Relaxed structures from a DFT study of interstitial H near the interface of pseudomorphic Si0.5Ge0.5 on Si(001)

They can include metastable forms and reference structures, such as a clean host or a free molecule. Learned potentials proposed many of the starting structures, and made any amorphous part.

A periodic cell (Ge120Si360), relaxed in HSE06:
480
Lattice="12.174 12.174 0 -12.174 12.174 0 0 0 33.1968" pbc="T T T"
Si -0.584 1.819 0.676
Ge -1.831 5.472 0.668
Ge 1.832 6.67 0.717
Si -6.711 7.969 0.688
Si 5.463 7.969 0.688
Ge -3.06 9.164 0.703
Ge 9.114 9.164 0.703
Ge 0.627 10.311 0.701
Si -7.907 11.574 0.728
Si 4.267 11.574 0.728
Ge -4.267 12.771 0.692
Ge 7.907 12.771 0.692
Si -0.584 13.993 0.676
Si -9.131 15.196 0.733
Si 3.043 15.196 0.733
Si -5.503 16.441 0.671
Si 6.671 16.441 0.671
Ge -1.831 17.646 0.668
Ge 1.832 18.844 0.717
Ge 0.627 22.485 0.701
Ge -1.178 3.629 2.1
Si 2.412 4.815 2.112
Ge -6.102 6.112 2.052
Ge 6.072 6.112 2.052
Ge -2.388 7.319 2.131
Si 1.227 8.497 2.125
Si -7.282 9.766 2.096
Si 4.892 9.766 2.096
Si -3.698 10.963 2.127
Si 8.476 10.963 2.127
Ge -12.15 12.196 2.112
Ge 0.024 12.196 2.112
Si -8.523 13.382 2.112
Si 3.651 13.382 2.112
Ge -4.928 14.628 2.109
Ge 7.246 14.628 2.109
Ge -1.178 15.803 2.1
Si 2.412 16.989 2.112
Ge -2.388 19.493 2.131
Si 1.227 20.671 2.125
Si 0.625 4.259 3.521
Ge 4.228 5.476 3.5
Ge -4.278 6.732 3.527
Si -0.537 7.88 3.52
Ge -9.118 9.152 3.509
Ge 3.056 9.152 3.509
Si -5.495 10.366 3.511
Si 6.679 10.366 3.511
Ge -1.859 11.558 3.51
Ge 10.315 11.558 3.51
Si -10.311 12.791 3.515
Si 1.863 12.791 3.515
Si -6.733 13.965 3.518
Si 5.441 13.965 3.518
Ge -3.05 15.218 3.523
Ge 9.124 15.218 3.523
Si 0.625 16.433 3.521
Ge 4.228 17.65 3.5
Ge -4.278 18.906 3.527
Si -0.537 20.054 3.52
Ge 1.222 2.429 4.944
Si 0.024 6.065 4.887
Si 3.645 7.307 4.9
Si -4.891 8.567 4.895
Si 7.282 8.567 4.895
Ge -1.182 9.701 4.907
Si -9.708 11.008 4.904
Si 2.466 11.008 4.904
Si -6.096 12.173 4.899
Si 6.078 12.173 4.899
Ge 1.222 14.603 4.944
Ge -7.315 15.793 4.944
Ge 4.859 15.793 4.944
Si 0.024 18.239 4.887
Si 3.645 19.481 4.9
Ge -1.182 21.875 4.907
Ge -3.68 4.875 4.966
Ge -2.453 13.387 4.994
Ge 9.721 13.387 4.994
Ge -3.68 17.049 4.966
Ge -1.78 5.479 6.348
Ge 1.843 6.662 6.313
Ge -6.702 7.905 6.29
Ge 5.472 7.905 6.29
Ge -3.055 9.091 6.322
Ge 0.644 10.424 6.335
Si -7.909 11.6 6.276
Si 4.265 11.6 6.276
Si -4.331 12.793 6.328
Si 7.843 12.793 6.328
Ge -1.78 17.653 6.348
Ge 1.843 18.836 6.313
Ge -3.055 21.265 6.322
Ge 0.644 22.598 6.335
Si -0.6 1.817 6.377
Si 3.035 3.058 6.367
Si -0.6 13.991 6.377
Si 3.035 15.232 6.367
Si -5.491 16.393 6.355
Si 6.683 16.393 6.355
Si -1.182 3.627 7.725
Si 2.463 4.851 7.748
Ge 1.201 8.526 7.737
Ge -7.324 9.781 7.699
Ge 4.85 9.781 7.699
Ge -3.625 10.99 7.722
Ge 8.549 10.991 7.722
Ge -8.518 13.391 7.745
Ge 3.656 13.391 7.745
Si -4.915 14.589 7.717
Si 7.259 14.589 7.717
Si -1.182 15.801 7.725
Si 2.463 17.025 7.748
Ge 1.201 20.7 7.737
Si 0.006 0.043 7.787
Si -2.456 7.28 7.758
Si 0.007 12.217 7.787
Ge -6.094 18.226 7.753
Ge 6.08 18.226 7.753
Si -2.456 19.454 7.758
Si -4.254 6.694 9.124
Si -1.794 11.55 9.141
Si 10.38 11.55 9.141
Si -6.691 14.042 9.147
Si 5.483 14.042 9.147
Ge -3.047 15.19 9.076
Ge 9.127 15.19 9.076
Si -4.254 18.868 9.124
Ge 0.629 4.239 9.159
Si 4.244 5.443 9.152
Ge -0.65 7.905 9.182
Ge -9.14 9.155 9.18
Ge 3.034 9.155 9.18
Ge -5.475 10.372 9.151
Ge 6.699 10.372 9.151
Si -10.356 12.797 9.162
Si 1.818 12.797 9.162
Ge 0.629 16.413 9.159
Si 4.244 17.617 9.152
Ge -0.65 20.079 9.182
Ge -3.659 4.871 10.516
Si -9.773 11.002 10.536
Si 2.401 11.002 10.536
Si -7.342 15.816 10.537
Si 4.832 15.816 10.537
Ge -3.659 17.045 10.516
Si 1.267 2.417 10.574
Si 0.036 6.078 10.563
Ge 3.66 7.264 10.582
Ge -4.861 8.499 10.564
Ge 7.313 8.499 10.564
Si -1.261 9.756 10.553
Ge -6.066 12.241 10.578
Ge 6.108 12.241 10.578
Ge -2.437 13.358 10.551
Ge 9.737 13.358 10.551
Si 1.267 14.591 10.574
Si 0.036 18.252 10.563
Ge 3.66 19.438 10.582
Si -1.261 21.93 10.553
Ge -1.802 5.494 11.946
Ge 0.584 10.367 11.936
Ge -1.802 17.668 11.946
Ge 0.584 22.541 11.936
Ge -0.57 1.807 11.972
Si 3.053 3.051 11.961
Si 1.822 6.636 11.968
Si -6.682 7.884 11.97
Si 5.492 7.884 11.97
Si -3.05 9.188 11.959
Si 9.124 9.188 11.959
Ge -7.961 11.607 11.952
Ge 4.213 11.607 11.952
Si -4.238 12.796 12.012
Si 7.936 12.796 12.012
Ge -0.57 13.981 11.972
Si 3.053 15.225 11.961
Ge -5.508 16.395 11.955
Ge 6.666 16.395 11.955
Si 1.822 18.81 11.968
Ge 1.217 8.485 13.339
Ge -7.287 9.729 13.339
Ge 4.887 9.729 13.339
Ge 1.217 20.659 13.339
Ge -1.215 3.656 13.411
Si 2.435 4.849 13.365
Ge 6.057 6.077 13.414
Ge -2.483 7.345 13.364
Si -3.613 10.984 13.358
Si 8.561 10.984 13.358
Si -0.016 12.154 13.389
Si -8.527 13.436 13.355
Si 3.647 13.436 13.355
Si -4.84 14.598 13.379
Si 7.334 14.598 13.379
Ge -1.215 15.83 13.411
Si 2.435 17.023 13.365
Ge 6.057 18.251 13.414
Ge -2.483 19.519 13.364
Si -0.016 24.328 13.389
Ge -10.347 12.792 14.746
Ge 1.827 12.792 14.746
Si 0.639 4.276 14.763
Si 4.212 5.452 14.797
Si -4.266 6.665 14.792
Ge -0.633 7.95 14.805
Ge 3.064 9.076 14.794
Ge -5.439 10.381 14.771
Ge 6.735 10.381 14.771
Si -1.818 11.559 14.759
Si 10.356 11.559 14.759
Ge -6.692 14.007 14.778
Ge 5.482 14.007 14.778
Si -3.075 15.24 14.781
Si 9.099 15.24 14.781
Si 0.639 16.45 14.763
Si 4.212 17.626 14.797
Si -4.266 18.839 14.792
Ge -0.633 20.124 14.805
Ge 3.064 21.25 14.794
Ge 1.22 2.468 16.196
Si -3.659 4.866 16.168
Ge 0.011 6.071 16.196
Si 3.655 7.249 16.199
Ge -4.858 8.495 16.194
Ge 7.316 8.495 16.194
Si -1.231 9.789 16.191
Ge -9.731 10.951 16.203
Ge 2.443 10.951 16.203
Si -6.09 12.179 16.198
Si 6.083 12.179 16.198
Ge -2.451 13.394 16.162
Ge 9.723 13.394 16.162
Ge 1.22 14.642 16.196
Si -7.309 15.847 16.18
Si 4.865 15.847 16.18
Si -3.659 17.04 16.168
Ge 0.011 18.245 16.196
Si 3.655 19.423 16.199
Si -1.231 21.963 16.191
Si -5.482 16.445 17.538
Si 6.692 16.445 17.538
Si -0.62 1.833 17.579
Si -1.854 5.457 17.562
Si 1.848 6.697 17.587
Si -6.719 7.892 17.57
Si 5.455 7.892 17.57
Si -3.019 9.143 17.574
Si 0.58 10.356 17.574
Si -7.885 11.57 17.579
Si 4.289 11.57 17.579
Si -4.286 12.776 17.569
Si 7.888 12.776 17.569
Si -0.62 14.007 17.579
Si -9.095 15.231 17.576
Si 3.079 15.231 17.576
Si -1.854 17.631 17.562
Si 1.848 18.871 17.587
Si -3.019 21.317 17.574
Si 0.58 22.53 17.574
Si -0.007 0.009 18.932
Si -1.232 3.651 18.934
Si 2.446 4.869 18.94
Si -2.426 7.301 18.918
Si 1.212 8.527 18.925
Si -7.305 9.73 18.925
Si 4.869 9.73 18.925
Si -3.658 10.958 18.929
Si 8.516 10.958 18.929
Si -0.007 12.183 18.932
Si -8.511 13.396 18.929
Si 3.663 13.396 18.929
Si -4.878 14.618 18.912
Si 7.296 14.618 18.912
Si -1.232 15.825 18.934
Si 2.446 17.043 18.94
Si -6.085 18.254 18.926
Si 6.089 18.254 18.926
Si -2.426 19.475 18.918
Si 1.212 20.701 18.925
Si 0.606 4.26 20.283
Si 4.268 5.477 20.297
Si -4.257 6.699 20.279
Si -0.606 7.904 20.286
Si -9.136 9.138 20.285
Si 3.038 9.138 20.285
Si -5.48 10.339 20.287
Si 6.694 10.339 20.287
Si -1.833 11.57 20.289
Si 10.341 11.57 20.289
Si -10.346 12.788 20.282
Si 1.828 12.788 20.282
Si -6.691 14.007 20.289
Si 5.483 14.007 20.289
Si -3.057 15.216 20.287
Si 9.117 15.216 20.287
Si 0.606 16.434 20.283
Si 4.268 17.651 20.297
Si -4.257 18.873 20.279
Si -0.606 20.078 20.286
Si 1.215 2.436 21.643
Si -3.654 4.873 21.643
Si 0.003 6.083 21.648
Si 3.652 7.309 21.643
Si -4.868 8.518 21.646
Si 7.306 8.518 21.646
Si -1.221 9.737 21.639
Si -9.741 10.962 21.644
Si 2.433 10.962 21.644
Si -6.086 12.173 21.64
Si 6.088 12.173 21.64
Si -2.443 13.393 21.648
Si 9.731 13.393 21.648
Si 1.215 14.61 21.643
Si -3.654 17.047 21.643
Si 0.003 18.257 21.648
Si 3.652 19.483 21.643
Si -1.221 21.911 21.639
Si -7.302 15.827 21.654
Si 4.872 15.827 21.654
Si -0.612 1.828 23.002
Si 3.04 3.045 23.004
Si -1.826 5.477 23.003
Si 1.828 6.697 23.004
Si -6.696 7.914 23.004
Si 5.478 7.914 23.004
Si -3.042 9.128 23.004
Si 0.605 10.35 23
Si -7.914 11.569 23.001
Si 4.26 11.569 23.001
Si -4.265 12.779 23.006
Si 7.909 12.779 23.006
Si -0.612 14.002 23.002
Si 3.04 15.219 23.004
Si -5.476 16.438 23.009
Si 6.698 16.438 23.009
Si -1.826 17.651 23.003
Si 1.828 18.871 23.004
Si -3.042 21.302 23.004
Si 0.605 22.524 23
Si -1.218 3.653 24.363
Si 2.435 4.871 24.363
Si -6.088 6.089 24.365
Si 6.086 6.089 24.365
Si -2.434 7.303 24.363
Si 1.215 8.524 24.36
Si -7.305 9.741 24.359
Si 4.869 9.741 24.359
Si -3.653 10.954 24.364
Si 8.521 10.954 24.364
Si -0.005 12.175 24.361
Si 12.169 12.175 24.361
Si -8.523 13.393 24.36
Si 3.651 13.393 24.36
Si -4.869 14.608 24.363
Si 7.305 14.608 24.363
Si -1.218 15.827 24.363
Si 2.435 17.045 24.363
Si -2.434 19.477 24.363
Si 1.215 20.698 24.36
Si -3.042 3.041 25.723
Si 0.607 4.266 25.722
Si 4.26 5.477 25.722
Si -4.26 6.694 25.723
Si -0.609 7.915 25.723
Si -9.132 9.133 25.716
Si 3.042 9.133 25.716
Si -5.48 10.346 25.721
Si 6.694 10.346 25.721
Si -1.829 11.565 25.723
Si 10.345 11.565 25.723
Si -10.35 12.786 25.717
Si 1.824 12.786 25.717
Si -6.697 14.001 25.719
Si 5.477 14.001 25.719
Si -3.042 15.215 25.723
Si 0.607 16.44 25.722
Si 4.26 17.651 25.722
Si -4.26 18.868 25.723
Si -0.609 20.089 25.723
Si 1.218 2.44 27.078
Si -3.653 4.866 27.082
Si -0.001 6.09 27.083
Si 3.648 7.305 27.075
Si -4.871 8.52 27.08
Si 7.303 8.52 27.08
Si -1.22 9.741 27.083
Si -9.74 10.96 27.073
Si 2.434 10.96 27.073
Si -6.089 12.173 27.076
Si 6.085 12.173 27.076
Si -2.435 13.391 27.085
Si 9.739 13.391 27.085
Si 1.218 14.614 27.078
Si -7.303 15.824 27.08
Si 4.871 15.824 27.08
Si -3.653 17.04 27.082
Si -0.001 18.264 27.083
Si 3.648 19.479 27.075
Si -1.22 21.915 27.083
Si -0.604 1.828 28.439
Si 3.045 3.046 28.438
Si -1.827 5.477 28.442
Si 1.826 6.701 28.441
Si -6.7 7.906 28.432
Si 5.474 7.906 28.432
Si -3.049 9.132 28.442
Si 9.125 9.132 28.442
Si 0.612 10.354 28.434
Si -7.916 11.566 28.434
Si 4.258 11.566 28.434
Si -4.266 12.782 28.438
Si 7.908 12.782 28.438
Si -0.604 14.002 28.439
Si 3.045 15.22 28.438
Si -5.478 16.429 28.442
Si 6.696 16.429 28.442
Si -1.827 17.651 28.442
Si 1.826 18.875 28.441
Si 0.612 22.528 28.434
Si -1.214 3.651 29.801
Si 2.44 4.875 29.797
Si 6.079 6.081 29.795
Si -2.445 7.303 29.798
Si 1.218 8.532 29.796
Si -7.307 9.734 29.784
Si 4.867 9.734 29.784
Si -3.656 10.961 29.801
Si 8.518 10.961 29.801
Si -12.161 12.178 29.798
Si 0.013 12.178 29.798
Si -8.524 13.392 29.795
Si 3.65 13.392 29.795
Si -4.875 14.601 29.805
Si 7.299 14.601 29.805
Si -1.214 15.825 29.801
Si 2.44 17.049 29.797
Si 6.079 18.255 29.795
Si -2.445 19.476 29.798
Si 1.218 20.706 29.796
Si -0.614 7.919 31.143
Si -5.492 10.348 31.149
Si 6.682 10.348 31.149
Si -1.818 11.574 31.146
Si 10.356 11.574 31.146
Si -0.614 20.093 31.143
Si 0.621 4.254 31.155
Si 4.26 5.48 31.169
Si -4.277 6.695 31.156
Si -9.124 9.134 31.154
Si 3.05 9.134 31.154
Si -10.336 12.78 31.169
Si 1.838 12.78 31.169
Si -6.71 14.002 31.165
Si 5.464 14.002 31.165
Si -3.043 15.21 31.155
Si 9.131 15.21 31.155
Si 0.621 16.428 31.155
Si 4.26 17.654 31.169
Si -4.277 18.869 31.156
Si 1.237 2.435 32.53
Si -3.69 4.854 32.5
Si 0.006 6.091 32.482
Si 3.669 7.319 32.519
Si -4.897 8.524 32.509
Si 7.276 8.524 32.509
Si -1.219 9.747 32.494
Si -9.699 10.958 32.526
Si 2.475 10.958 32.526
Si -6.12 12.164 32.511
Si 6.054 12.164 32.511
Si -2.406 13.395 32.516
Si 9.768 13.395 32.516
Si 1.238 14.609 32.53
Si -7.33 15.821 32.536
Si 4.844 15.821 32.536
Si -3.69 17.028 32.5
Si 0.006 18.265 32.482
Si 3.669 19.493 32.519
Si -1.219 21.921 32.494

A periodic cell (Ge120HSi360, charge +1), relaxed in HSE06:
481
Lattice="12.174 12.174 0 -12.174 12.174 0 0 0 33.1968" pbc="T T T"
Si -0.584 1.819 0.675
Ge -1.831 5.472 0.667
Ge 1.832 6.67 0.717
Si -6.711 7.969 0.688
Si 5.463 7.969 0.688
Ge -3.06 9.164 0.703
Ge 9.114 9.164 0.703
Ge 0.627 10.311 0.701
Si -7.907 11.574 0.727
Si 4.267 11.574 0.727
Ge -4.267 12.771 0.69
Ge 7.907 12.772 0.691
Si -0.584 13.993 0.675
Si -9.131 15.196 0.733
Si 3.043 15.196 0.732
Si -5.503 16.441 0.671
Si 6.671 16.441 0.671
Ge -1.831 17.646 0.667
Ge 1.832 18.844 0.716
Ge 0.627 22.485 0.7
Ge 6.071 6.112 2.05
Ge 0.023 0.021 2.111
Ge -1.179 3.629 2.098
Si 2.411 4.815 2.111
Ge -6.103 6.112 2.05
Ge -2.389 7.319 2.129
Si 1.226 8.497 2.124
Si -7.282 9.766 2.095
Si 4.891 9.765 2.095
Si -3.698 10.963 2.126
Si 8.475 10.963 2.126
Ge 0.024 12.195 2.111
Si -8.524 13.382 2.111
Si 3.65 13.382 2.111
Ge -4.929 14.627 2.107
Ge 7.245 14.628 2.108
Ge -1.179 15.802 2.098
Si 2.41 16.989 2.111
Ge -2.39 19.492 2.129
Si 1.226 20.67 2.123
Si 0.624 4.259 3.519
Ge 4.226 5.476 3.497
Ge -4.279 6.732 3.524
Si -0.538 7.88 3.518
Ge -9.12 9.153 3.505
Ge 3.055 9.152 3.507
Si -5.496 10.366 3.509
Si 6.678 10.365 3.508
Ge -1.86 11.558 3.507
Ge 10.314 11.557 3.507
Si -10.312 12.79 3.513
Si 1.862 12.791 3.513
Si -6.734 13.964 3.516
Si 5.439 13.965 3.516
Ge -3.051 15.215 3.519
Ge 9.123 15.218 3.52
Si 0.624 16.432 3.519
Ge 4.226 17.65 3.497
Ge -4.279 18.905 3.524
Si -0.538 20.053 3.517
Ge 1.22 2.428 4.94
Si 0.021 6.065 4.884
Si 3.643 7.307 4.896
Si -4.893 8.566 4.892
Si 7.28 8.565 4.891
Ge -1.184 9.702 4.904
Si -9.71 11.007 4.901
Si 2.464 11.008 4.901
Si -6.097 12.173 4.896
Si 6.074 12.172 4.895
Ge 1.22 14.602 4.942
Ge -7.317 15.793 4.94
Ge 4.856 15.793 4.94
Si 0.021 18.238 4.884
Si 3.642 19.481 4.895
Ge -1.184 21.874 4.902
Ge -3.683 4.875 4.962
Ge -2.454 13.387 4.991
Ge 9.718 13.387 4.99
Ge -3.683 17.046 4.96
Ge -1.784 5.479 6.343
Ge 1.84 6.662 6.308
Ge -6.706 7.906 6.282
Ge 5.469 7.905 6.286
Ge -3.057 9.091 6.319
Ge 0.642 10.425 6.331
Si -7.911 11.6 6.272
Si 4.262 11.6 6.273
Si -4.332 12.792 6.325
Si 7.839 12.792 6.322
Si 6.679 16.393 6.35
Ge -1.784 17.647 6.34
Ge 1.841 18.835 6.308
Ge -3.058 21.262 6.317
Ge 0.642 22.596 6.329
Si -0.603 1.816 6.372
Si 3.032 3.057 6.362
Si -0.602 13.99 6.374
Si 3.032 15.231 6.364
Si -5.494 16.392 6.351
Si -1.187 3.627 7.718
Si 2.461 4.851 7.742
Ge 1.199 8.526 7.731
Ge -7.325 9.78 7.693
Ge 4.847 9.78 7.694
Ge -3.627 10.99 7.719
Ge 8.542 10.988 7.714
Ge -8.52 13.391 7.739
Ge 3.652 13.39 7.741
Si -4.917 14.588 7.712
Si 7.252 14.588 7.709
Si -1.185 15.8 7.722
Si 2.459 17.025 7.744
Ge -6.096 18.225 7.747
Ge 6.073 18.227 7.744
Si -2.463 19.446 7.747
Ge 1.198 20.699 7.731
Si 0.002 0.041 7.779
Si -2.459 7.28 7.753
Si 0.004 12.216 7.784
Ge 0.625 4.24 9.15
Si 4.241 5.443 9.146
Si -4.263 6.7 9.112
Ge -5.478 10.371 9.146
Ge 6.695 10.371 9.145
Si -1.796 11.549 9.137
Si 10.374 11.546 9.129
Si -6.694 14.041 9.142
Si 5.478 14.042 9.142
Ge -3.049 15.188 9.072
Ge 9.12 15.189 9.065
Si 4.24 17.618 9.148
Si -4.258 18.865 9.118
Ge -0.652 7.906 9.176
Ge -9.141 9.153 9.173
Ge 3.03 9.156 9.175
Si -10.359 12.794 9.153
Si 1.815 12.796 9.158
Ge 0.627 16.412 9.155
Ge -0.655 20.067 9.167
Ge -3.679 4.871 10.497
Si -1.263 9.755 10.55
Si -9.775 11.001 10.527
Si 2.398 11.002 10.532
Ge -2.438 13.357 10.547
Ge 9.724 13.354 10.536
Si -7.341 15.817 10.529
Si 4.825 15.815 10.531
Ge -3.66 17.043 10.512
Si -1.277 21.915 10.53
Si 1.261 2.416 10.561
Si 0.035 6.079 10.554
Ge 3.658 7.265 10.574
Ge -4.864 8.5 10.561
Ge 7.307 8.496 10.557
Ge -6.066 12.241 10.572
Ge 6.103 12.239 10.571
Si 1.264 14.59 10.57
Si 0.034 18.25 10.559
Ge 3.657 19.438 10.578
Si 3.048 3.05 11.944
Ge -1.825 5.511 11.915
Ge 0.581 10.368 11.932
Ge -7.961 11.605 11.946
Ge 4.21 11.607 11.947
Ge 6.657 16.397 11.948
Ge -1.804 17.665 11.942
Ge 0.574 22.509 11.9
Ge -0.579 1.802 11.951
Si 1.82 6.641 11.962
Si -6.686 7.884 11.965
Si 5.487 7.883 11.965
Si -3.053 9.19 11.955
Si 9.117 9.183 11.951
Si -4.239 12.795 12.008
Si 7.93 12.794 12.005
Ge -0.572 13.98 11.968
Si 3.048 15.224 11.957
Ge -5.509 16.394 11.951
Si 1.821 18.807 11.965
Si 2.447 4.848 13.349
Ge 1.217 8.487 13.336
Ge -7.287 9.73 13.337
Ge 4.882 9.729 13.333
Si 8.548 10.978 13.348
Si -8.522 13.446 13.341
Ge 1.215 20.656 13.336
Si -0.054 24.289 13.336
Ge -1.261 3.66 13.366
Ge 6.06 6.077 13.409
Ge -2.488 7.346 13.362
Si -3.612 10.985 13.355
Si -0.018 12.154 13.386
Si 3.642 13.435 13.351
Si -4.838 14.599 13.375
Si 7.32 14.597 13.37
Ge -1.214 15.829 13.408
Si 2.433 17.021 13.362
Ge 6.053 18.252 13.41
Ge -2.485 19.517 13.358
Si 0.591 4.347 14.693
Ge -10.355 12.705 14.666
Ge 1.824 12.793 14.744
Si 4.212 5.464 14.797
Si -4.272 6.667 14.788
Ge -0.635 7.957 14.8
Ge 3.061 9.081 14.791
Ge -5.436 10.377 14.767
Ge 6.727 10.378 14.768
Si 10.343 11.545 14.75
Si -1.818 11.56 14.758
Ge -6.687 13.996 14.779
Ge 5.473 14.008 14.776
Si -3.072 15.238 14.78
Si 9.081 15.244 14.774
Si 0.639 16.448 14.761
Si 4.21 17.626 14.794
Si -4.265 18.84 14.791
Ge -0.635 20.119 14.801
Ge 3.065 21.249 14.79
Ge 0.85 2.349 15.921
Ge 9.669 13.376 16.142
Si -3.669 4.868 16.166
Ge 0 6.084 16.209
Si 3.662 7.26 16.199
Ge -4.857 8.495 16.195
Ge 7.317 8.497 16.192
Si -1.233 9.792 16.192
Ge -9.733 10.942 16.217
Ge 2.437 10.952 16.203
Si -6.077 12.175 16.199
Si 6.065 12.175 16.192
Ge -2.445 13.395 16.162
Ge 1.222 14.643 16.195
Si 4.861 15.848 16.178
Si -7.23 15.873 16.16
Si -3.629 17.049 16.165
Ge 0.022 18.246 16.194
Si 3.658 19.424 16.2
Si -1.237 21.957 16.187
H 2.217 2.638 16.842
Si 6.686 16.446 17.539
Si -0.712 1.805 17.618
Si -1.867 5.463 17.561
Si 1.853 6.71 17.581
Si -6.717 7.893 17.57
Si 5.46 7.897 17.573
Si -3.019 9.145 17.575
Si 0.577 10.357 17.575
Si -7.872 11.569 17.576
Si 4.279 11.569 17.582
Si -4.276 12.776 17.572
Si 7.857 12.766 17.575
Si -0.616 14.008 17.581
Si 3.079 15.232 17.577
Si -5.432 16.462 17.554
Si -1.835 17.636 17.566
Si 1.854 18.872 17.588
Si -3.02 21.316 17.576
Si 0.573 22.519 17.574
Si -8.821 15.317 17.777
Si -1.241 3.669 18.942
Si -2.428 7.306 18.923
Si 1.212 8.532 18.93
Si -7.303 9.728 18.929
Si 4.87 9.734 18.929
Si -3.653 10.958 18.933
Si 8.516 10.956 18.931
Si -0.005 12.184 18.935
Si 3.663 13.398 18.931
Si -4.859 14.617 18.919
Si 7.292 14.62 18.913
Si -1.223 15.826 18.938
Si 2.45 17.044 18.942
Si -6.074 18.265 18.933
Si 6.089 18.256 18.929
Si -2.42 19.477 18.92
Si 1.215 20.698 18.93
Si 0 24.341 18.938
Si 2.444 4.924 18.99
Si -8.459 13.354 18.995
Si 0.601 4.254 20.298
Si 4.294 5.496 20.326
Si -4.258 6.699 20.282
Si -0.605 7.905 20.289
Si -9.134 9.139 20.288
Si 3.041 9.141 20.288
Si -5.474 10.338 20.29
Si 6.696 10.34 20.292
Si -1.829 11.571 20.293
Si 10.34 11.57 20.296
Si -10.347 12.792 20.296
Si 1.83 12.789 20.285
Si -6.645 14.004 20.332
Si 5.482 14.008 20.293
Si -3.042 15.218 20.296
Si 9.112 15.216 20.294
Si 0.613 16.436 20.288
Si 4.27 17.653 20.299
Si -4.248 18.878 20.288
Si -0.603 20.079 20.291
Si -3.655 4.876 21.648
Si -1.217 9.738 21.644
Si 2.435 10.965 21.648
Si 6.089 12.175 21.644
Si 1.22 14.611 21.647
Si -3.648 17.049 21.649
Si 3.655 19.484 21.647
Si -1.216 21.911 21.645
Si 1.218 2.437 21.659
Si 0.003 6.088 21.654
Si 3.659 7.325 21.662
Si -4.865 8.518 21.651
Si 7.311 8.522 21.654
Si -9.737 10.96 21.651
Si -6.064 12.16 21.667
Si -2.434 13.392 21.656
Si 9.733 13.394 21.654
Si -7.292 15.83 21.673
Si 4.874 15.829 21.658
Si 0.007 18.258 21.652
Si -0.613 1.827 23.011
Si 3.046 3.047 23.015
Si -1.826 5.477 23.009
Si 1.831 6.698 23.011
Si -6.694 7.915 23.007
Si 5.488 7.921 23.017
Si -3.039 9.129 23.008
Si 0.608 10.35 23.004
Si -7.909 11.57 23.009
Si 4.263 11.57 23.005
Si -4.247 12.777 23.024
Si 7.91 12.78 23.011
Si -0.605 14.003 23.008
Si 3.044 15.22 23.008
Si -5.465 16.442 23.021
Si 6.699 16.438 23.013
Si -1.821 17.653 23.009
Si 1.831 18.872 23.008
Si -3.038 21.305 23.011
Si 0.607 22.525 23.006
Si -0.002 0.001 24.367
Si -1.216 3.654 24.37
Si 2.438 4.873 24.371
Si -6.086 6.09 24.369
Si 6.091 6.092 24.375
Si -2.432 7.304 24.368
Si 1.217 8.526 24.365
Si -7.302 9.74 24.365
Si 4.873 9.748 24.368
Si -3.643 10.95 24.376
Si 8.524 10.957 24.369
Si 0 12.175 24.366
Si -8.519 13.393 24.369
Si 3.654 13.395 24.364
Si -4.862 14.608 24.373
Si 7.308 14.61 24.368
Si -1.214 15.828 24.368
Si 2.437 17.046 24.366
Si -2.43 19.478 24.368
Si 1.218 20.698 24.364
Si -3.041 3.042 25.728
Si 0.61 4.266 25.727
Si 4.264 5.479 25.728
Si -4.258 6.695 25.727
Si -0.607 7.916 25.727
Si -9.129 9.133 25.721
Si 3.045 9.134 25.72
Si -5.477 10.346 25.725
Si 6.698 10.349 25.727
Si -1.821 11.565 25.732
Si 10.348 11.567 25.729
Si -10.348 12.787 25.723
Si 1.828 12.787 25.722
Si -6.692 14.002 25.725
Si 5.48 14.002 25.723
Si -3.037 15.216 25.73
Si 0.611 16.441 25.726
Si 4.262 17.652 25.726
Si -4.254 18.871 25.73
Si -0.606 20.091 25.727
Si 1.22 2.44 27.083
Si -3.651 4.867 27.086
Si 0.001 6.091 27.088
Si 3.65 7.306 27.079
Si -4.869 8.52 27.084
Si 7.306 8.522 27.085
Si -1.216 9.74 27.09
Si -9.737 10.96 27.077
Si 2.437 10.961 27.077
Si -6.086 12.173 27.081
Si 6.088 12.176 27.081
Si -2.431 13.391 27.09
Si 9.742 13.392 27.089
Si 1.22 14.614 27.081
Si -7.3 15.825 27.085
Si 4.873 15.825 27.083
Si -3.649 17.041 27.087
Si 0.001 18.265 27.087
Si 3.65 19.479 27.078
Si -1.218 21.916 27.087
Si -0.603 1.829 28.443
Si 3.047 3.047 28.442
Si -1.826 5.478 28.445
Si 1.828 6.702 28.444
Si -6.698 7.906 28.435
Si 5.476 7.908 28.436
Si -3.047 9.133 28.445
Si 9.128 9.134 28.446
Si 0.615 10.354 28.439
Si -7.913 11.567 28.437
Si 4.261 11.567 28.437
Si -4.264 12.782 28.442
Si 7.91 12.784 28.442
Si -0.601 14.002 28.443
Si 3.047 15.221 28.44
Si -5.475 16.43 28.446
Si 6.697 16.43 28.445
Si -1.824 17.652 28.445
Si 1.828 18.876 28.444
Si 0.614 22.528 28.437
Si -1.213 3.651 29.803
Si 2.441 4.875 29.8
Si 6.08 6.082 29.798
Si -2.444 7.303 29.8
Si 1.22 8.532 29.799
Si -7.305 9.734 29.786
Si 4.869 9.735 29.786
Si -3.655 10.961 29.803
Si 8.519 10.962 29.803
Si -12.16 12.179 29.8
Si 0.014 12.178 29.8
Si -8.522 13.392 29.797
Si 3.651 13.392 29.797
Si -4.874 14.602 29.807
Si 7.3 14.603 29.808
Si -1.212 15.825 29.803
Si 2.441 17.049 29.799
Si 6.08 18.256 29.798
Si -2.443 19.477 29.8
Si 1.22 20.707 29.798
Si -0.613 7.919 31.144
Si -1.817 11.574 31.147
Si 10.357 11.575 31.148
Si -0.612 20.094 31.144
Si 0.622 4.255 31.156
Si 4.261 5.48 31.17
Si -4.276 6.695 31.157
Si -9.123 9.134 31.156
Si 3.051 9.134 31.157
Si -5.491 10.348 31.15
Si 6.684 10.349 31.151
Si -10.335 12.78 31.17
Si 1.839 12.78 31.17
Si -6.708 14.002 31.166
Si 5.465 14.002 31.166
Si -3.041 15.211 31.156
Si 9.132 15.211 31.157
Si 0.622 16.429 31.156
Si 4.261 17.654 31.17
Si -4.275 18.87 31.157
Si 1.238 2.435 32.53
Si -3.69 4.854 32.501
Si 0.006 6.092 32.483
Si 3.669 7.319 32.52
Si -4.897 8.523 32.509
Si 7.277 8.524 32.509
Si -1.219 9.747 32.494
Si -9.699 10.958 32.526
Si 2.475 10.958 32.527
Si -6.12 12.164 32.511
Si 6.054 12.164 32.512
Si -2.406 13.395 32.516
Si 9.768 13.395 32.517
Si 1.238 14.609 32.53
Si -7.329 15.821 32.536
Si 4.844 15.821 32.536
Si -3.69 17.028 32.501
Si 0.006 18.265 32.482
Si 3.669 19.493 32.519
Si -1.219 21.921 32.494
